Relaxed structures from a DFT study of these cases:
- an inhibitor layer of (dimethylamino)trimethylsilane (bound by SiMe3(NMe2) + H* → SiC3H9* + C2H7N) on amorphous Ta2O5 with 4.7 OH per nm²
- a full inhibitor layer of (dimethylamino)trimethylsilane (bound by SiMe3(NMe2) + H* → SiC3H9* + C2H7N) on amorphous Ta2O5 with 4.7 OH per nm²

They can include metastable forms and reference structures, such as a clean host or a free molecule. Learned potentials proposed many of the starting structures, and made any amorphous part.

A slab (C12H44O66Si4Ta24), relaxed in r2SCAN+rVV10 with the first 49 atoms held:
150
Lattice="11.1278 0 0 -0.443 11.4116 0 0 0 30" pbc="T T F"
H 3.724 9.519 6
H 2.882 7.387 6.176
O 2.842 9.295 6.318
O 2.924 6.495 6.567
H 0.595 9.244 6.573
H 1.854 0.684 7.546
O 0.745 9.534 7.479
H 6.773 5.905 7.679
O 9.882 7.999 7.74
O 7.698 6.181 7.752
O 4.599 10.291 7.785
O 2.536 0.328 8.125
O 4.84 5.154 8.054
Ta 2.679 9.712 8.248
Ta 3.183 6.081 8.387
O 7.596 0.341 8.471
O 9.711 10.951 8.577
H 5.228 4.593 8.747
O 1.61 5.16 8.701
O 10.525 2.332 8.774
O 10.202 5.142 8.752
Ta 9.133 6.652 8.841
O 3.209 7.957 8.753
Ta 5.841 0.005 9.033
O 1.934 2.64 8.963
Ta 10.502 9.309 9.037
O 4.866 1.625 9.154
Ta 9.224 1.087 9.33
Ta 0.371 3.85 9.551
O 7.918 2.576 9.663
O 1.227 9.525 9.707
Ta 3.028 1.444 9.814
O 8.508 8.423 9.819
O 3.427 10.754 9.916
O -0.254 7.551 10.129
O 3.652 5.793 10.381
O 8.093 5.995 10.474
O 5.946 4.169 10.618
O 5.814 10.594 10.649
Ta 7.89 4.029 10.814
O 9.86 3.814 10.904
O 9.649 0.663 11.041
O 5.704 8.032 10.97
O 10.435 9.963 11.014
O 1.763 1.004 11.234
O 3.557 2.826 11.165
O 1.224 3.877 11.188
Ta 7.494 7.897 11.373
O 2.809 8.551 11.393
Ta 4.318 4.607 11.548
Ta 0.812 8.415 11.559
Ta 4.374 9.519 11.614
Ta -0.196 11.404 12.198
O 7.727 9.405 12.449
O 1.254 6.778 12.454
O 3.763 11.216 12.502
O -0.061 2.03 12.561
O 7.996 3.497 12.588
Ta 1.933 2.733 12.712
O 10.223 8.095 12.743
O 1.003 9.984 12.716
O 2.905 4.628 12.941
O 5.358 5.519 12.886
Ta 10.017 3.583 12.995
O 9.924 5.429 12.987
O 7.679 6.83 13.008
O 4.814 9.028 13.371
O 3.56 2.317 13.675
O 9.721 11.097 13.67
O 1.628 0.883 13.753
O 0.757 3.93 13.81
Ta 3.485 0.406 14.07
Ta 1.745 5.821 14.078
Ta 9.643 7.002 14.089
O 6.721 11.308 14.146
Ta 8.222 10.155 14.156
Ta 6.462 5.962 14.322
O 2.943 7.254 14.443
O 9.405 3.215 14.799
O 0.126 6.6 14.958
O 8.639 8.473 14.96
O 2.926 10.119 15.014
O 8.302 5.705 15.169
Ta 4.034 8.58 15.179
O 6.264 4.296 15.269
O 5.582 7.208 15.276
O 4.892 0.821 15.398
O 2.357 5.014 15.703
H 0.127 11.139 15.756
Ta 7.993 3.817 15.904
Ta 6.599 0.348 15.959
H 1.538 2.015 16.034
H -0.157 9.418 16.023
O 5.617 9.739 16.042
O 8.171 10.899 16.093
O 7.359 2.059 16.24
H 3.273 2.067 16.464
C -0.166 10.399 16.504
C 2.264 2.335 16.786
H 10.875 4.138 16.892
H 5.892 9.327 16.871
O 3.589 8.259 17.016
Si 2.144 4.167 17.089
H 10.254 1.845 17.281
H 0.605 10.386 17.275
Si 9.342 10.839 17.291
H 7.377 7.09 17.434
H 2.56 11.023 17.47
H 2.053 1.786 17.708
O 8.35 4.294 17.671
C 0.416 4.53 17.663
H 0.217 5.597 17.748
H 5.859 6.284 17.834
O 6.495 0.06 17.899
H 4.447 4.356 17.867
H 0.737 7.965 17.859
C 9.944 1.126 18.043
H 8.911 8.57 18.149
C 6.818 6.609 18.242
C 3.485 4.677 18.276
H 3.52 5.763 18.383
C 2.879 10.651 18.443
H 6.8 0.771 18.469
H 9.026 1.499 18.5
Si 3.001 8.792 18.468
H 0.155 4.041 18.603
C 8.859 9.576 18.569
H 3.857 11.09 18.649
H 10.722 1.116 18.813
C 1.35 7.971 18.763
H 7.846 9.746 18.938
Si 7.811 5.215 18.962
H 6.617 7.364 19.003
H 1.484 6.936 19.085
H 2.172 11.013 19.196
H 3.369 4.23 19.267
H 9.897 6.517 19.323
H 9.545 9.613 19.42
H 6.015 3.577 19.451
H 0.793 8.491 19.548
H 5.109 8.863 19.772
C 9.256 5.872 19.926
H 4.35 7.267 19.942
C 4.155 8.338 19.867
C 6.803 4.066 20.026
H 9.873 5.072 20.337
H 7.44 3.294 20.465
H 6.322 4.605 20.847
H 8.879 6.47 20.761
H 3.7 8.661 20.809
